Relaxed structures: I4mm BaSrTi2O6(100) [perovskite (110)] on Cmc21 BaMgF4(010)

1 cell of BaSrTi2O6(100) on 2 of BaMgF4(010), with [010] along [001]; the film is strained by +3.6% and +3.4% in the plane and −1.1% along its normal. The learned potential PET-MAD placed the film on the substrate, for up to three pairs of terminations. DFT then relaxed up to 6 Å on each side of the interface, with the rest of the substrate held and the rest of the film rigid, and the same atoms of each slab alone.

The interface (19 Ba, 48 F, 12 Mg, 42 O, 7 Sr and 14 Ti atoms), relaxed in r2SCAN+rVV10:
142
Lattice="0 5.7646 0 -8.217 0 0 0 0 53.76" pbc="T T F"
F -6.163 4.315 6.839
F -2.054 4.315 6.839
F -6.163 1.431 7.215
F -2.054 1.431 7.215
Ba -4.111 2.891 7.703
Ba -0.003 2.891 7.703
Mg -6.162 5.606 8.28
Mg -2.054 5.606 8.28
F -4.109 5.572 8.451
F 0 5.572 8.451
F -6.163 3.886 9.361
F -2.055 3.886 9.361
F -6.163 0.961 9.913
F -2.054 0.961 9.913
F -8.216 2.664 10.742
F -4.108 2.664 10.742
Mg -6.161 2.69 10.884
Mg -2.053 2.69 10.884
Ba -4.109 5.752 11.712
Ba 0 5.752 11.712
F -6.163 4.199 12.071
F -2.054 4.199 12.071
F -6.163 1.515 12.439
F -2.054 1.515 12.439
F -4.109 4.397 13.961
F 0 4.397 13.961
F -4.109 1.317 14.329
F 0 1.317 14.329
Ba -6.163 2.869 14.688
Ba -2.054 2.869 14.688
Mg -4.109 5.569 15.514
Mg 0 5.569 15.514
F -6.163 5.54 15.638
F -2.054 5.54 15.638
F -4.109 3.819 16.444
F 0 3.819 16.444
F -4.109 0.937 17.079
F 0 0.937 17.079
F -6.163 2.657 17.884
F -2.054 2.657 17.884
Mg -4.109 2.687 18.008
Mg 0 2.687 18.008
Ba -6.163 5.752 18.834
Ba -2.054 5.752 18.834
F -4.109 4.199 19.193
F 0 4.199 19.193
F -4.109 1.515 19.561
F 0 1.515 19.561
F -6.163 4.397 21.083
F -2.054 4.397 21.083
F -6.163 1.317 21.451
F -2.054 1.317 21.451
Ba -4.108 2.862 21.829
Ba 0 2.866 21.826
Mg -6.148 5.573 22.636
Mg -2.066 5.571 22.624
F -8.212 5.523 22.747
F -4.111 5.569 22.728
F -6.13 3.862 23.639
F -2.084 3.855 23.611
F -6.176 0.946 24.217
F -2.038 0.957 24.168
F -8.21 2.802 24.922
F -4.108 2.554 25.001
Mg -6.183 2.669 25.206
Mg -2.031 2.664 25.167
Ba -8.205 5.491 25.766
Ba -4.096 0.082 25.923
F -5.914 4.125 26.433
F -2.239 4.142 26.38
F -1.739 1.451 26.655
F -6.514 1.517 26.763
O -8.156 4.43 28.09
O -4.102 1.246 28.233
Sr -6.044 2.732 28.958
Ba -1.877 2.782 28.995
O -6.031 5.455 29.43
Ti -3.918 0.035 29.536
Ti -7.887 5.455 29.503
O -2.099 5.556 29.532
O -8.046 1.487 30.325
O -4.09 3.855 30.458
O -8.139 4.26 30.857
O -4.009 1.106 30.964
O -2.008 2.687 31.994
Ti -3.839 2.797 31.983
Ti -7.96 2.737 32.055
O -6.159 2.666 32.111
Ba -5.99 5.578 32.131
Sr -1.871 5.638 32.088
O -8.171 1.127 33.333
O -4.011 4.136 33.34
O -4.029 1.257 33.526
O -8.12 4.016 33.466
Ba -1.881 2.729 34.801
Sr -5.937 2.763 34.804
O -6.143 5.528 34.797
O -2.03 5.54 34.796
Ti -7.981 5.676 34.803
Ti -3.868 5.679 34.803
O -8.152 1.181 36.172
O -4.028 1.198 36.156
O -8.137 4.082 36.191
O -4.045 4.065 36.176
O -2.034 2.646 37.556
O -6.139 2.658 37.555
Ti -7.976 2.796 37.562
Ti -3.873 2.793 37.562
Ba -5.989 5.611 37.56
Sr -1.829 5.645 37.563
O -8.154 1.183 38.934
O -4.028 1.199 38.949
O -8.137 4.081 38.915
O -4.043 4.064 38.93
Ba -1.881 2.729 40.319
Sr -5.937 2.763 40.322
O -6.143 5.528 40.315
O -2.03 5.54 40.313
Ti -7.981 5.676 40.321
Ti -3.868 5.679 40.321
O -8.152 1.181 41.689
O -4.028 1.198 41.674
O -8.137 4.082 41.708
O -4.045 4.065 41.693
Ba -5.99 5.635 43.046
O -2.05 2.618 43.092
O -6.125 2.719 43.075
Ti -3.862 2.716 43.075
Ti -7.971 2.804 43.099
Sr -1.795 5.6 43.053
O -8.134 1.149 44.256
O -3.915 4.294 44.272
O -8.162 3.946 44.554
O -4.107 1.502 44.683
Ti -3.86 5.402 45.713
Ti -7.985 0.183 45.771
Sr -5.992 2.874 45.799
O -6.167 5.508 45.757
O -1.963 5.662 45.778
Ba -1.929 2.729 45.974
O -7.968 1.532 46.88
O -4.048 4.154 46.919

The strained slab of I4mm BaSrTi2O6(100) [perovskite (110)] alone (7 Ba, 42 O, 7 Sr and 14 Ti atoms), relaxed in r2SCAN+rVV10:
70
Lattice="0 5.7646 0 -8.217 0 0 0 0 32" pbc="T T F"
O -4.083 1.433 6.71
O -8.001 4.054 6.663
Ba -1.895 2.749 7.591
Ti -3.924 0.115 7.838
Sr -6.031 2.657 7.789
Ti -7.961 5.338 7.835
O -6.074 5.615 7.817
O -2.027 5.57 7.804
O -8.114 1.492 8.922
O -4.081 3.894 8.941
O -3.952 1.108 9.345
O -8.125 4.292 9.308
O -2.008 2.728 10.448
Ti -7.976 2.692 10.501
O -6.14 2.666 10.499
Ti -3.844 2.803 10.456
Ba -5.987 5.572 10.534
Sr -1.85 5.637 10.486
O -8.164 1.166 11.793
O -4.025 4.129 11.802
O -4.025 1.258 11.944
O -8.114 4.047 11.912
Ba -1.876 2.729 13.238
Sr -5.932 2.763 13.241
O -6.138 5.528 13.234
O -2.025 5.54 13.233
Ti -7.977 5.676 13.24
Ti -3.863 5.679 13.24
O -8.147 1.181 14.609
O -4.024 1.199 14.593
O -8.132 4.082 14.628
O -4.04 4.065 14.613
O -2.029 2.646 15.993
O -6.134 2.658 15.992
Ti -7.972 2.796 15.999
Ti -3.868 2.793 15.999
Ba -5.984 5.611 15.997
Sr -1.824 5.645 16
O -8.149 1.183 17.372
O -4.024 1.199 17.387
O -8.132 4.081 17.352
O -4.039 4.064 17.368
Ba -1.876 2.729 18.756
Sr -5.932 2.763 18.759
O -6.138 5.528 18.752
O -2.025 5.54 18.751
Ti -7.977 5.676 18.758
Ti -3.863 5.679 18.758
O -8.147 1.181 20.127
O -4.024 1.199 20.111
O -8.132 4.082 20.145
O -4.04 4.065 20.131
O -2.045 2.618 21.529
O -6.12 2.719 21.512
Ti -3.857 2.717 21.512
Ti -7.966 2.804 21.536
Ba -5.985 5.635 21.483
Sr -1.79 5.6 21.49
O -8.13 1.149 22.693
O -3.91 4.295 22.709
O -8.158 3.946 22.991
O -4.102 1.502 23.12
Ti -7.98 0.183 24.208
Sr -5.987 2.874 24.236
Ti -3.856 5.402 24.15
O -6.162 5.508 24.194
O -1.958 5.662 24.215
Ba -1.925 2.729 24.412
O -7.963 1.532 25.317
O -4.043 4.154 25.356
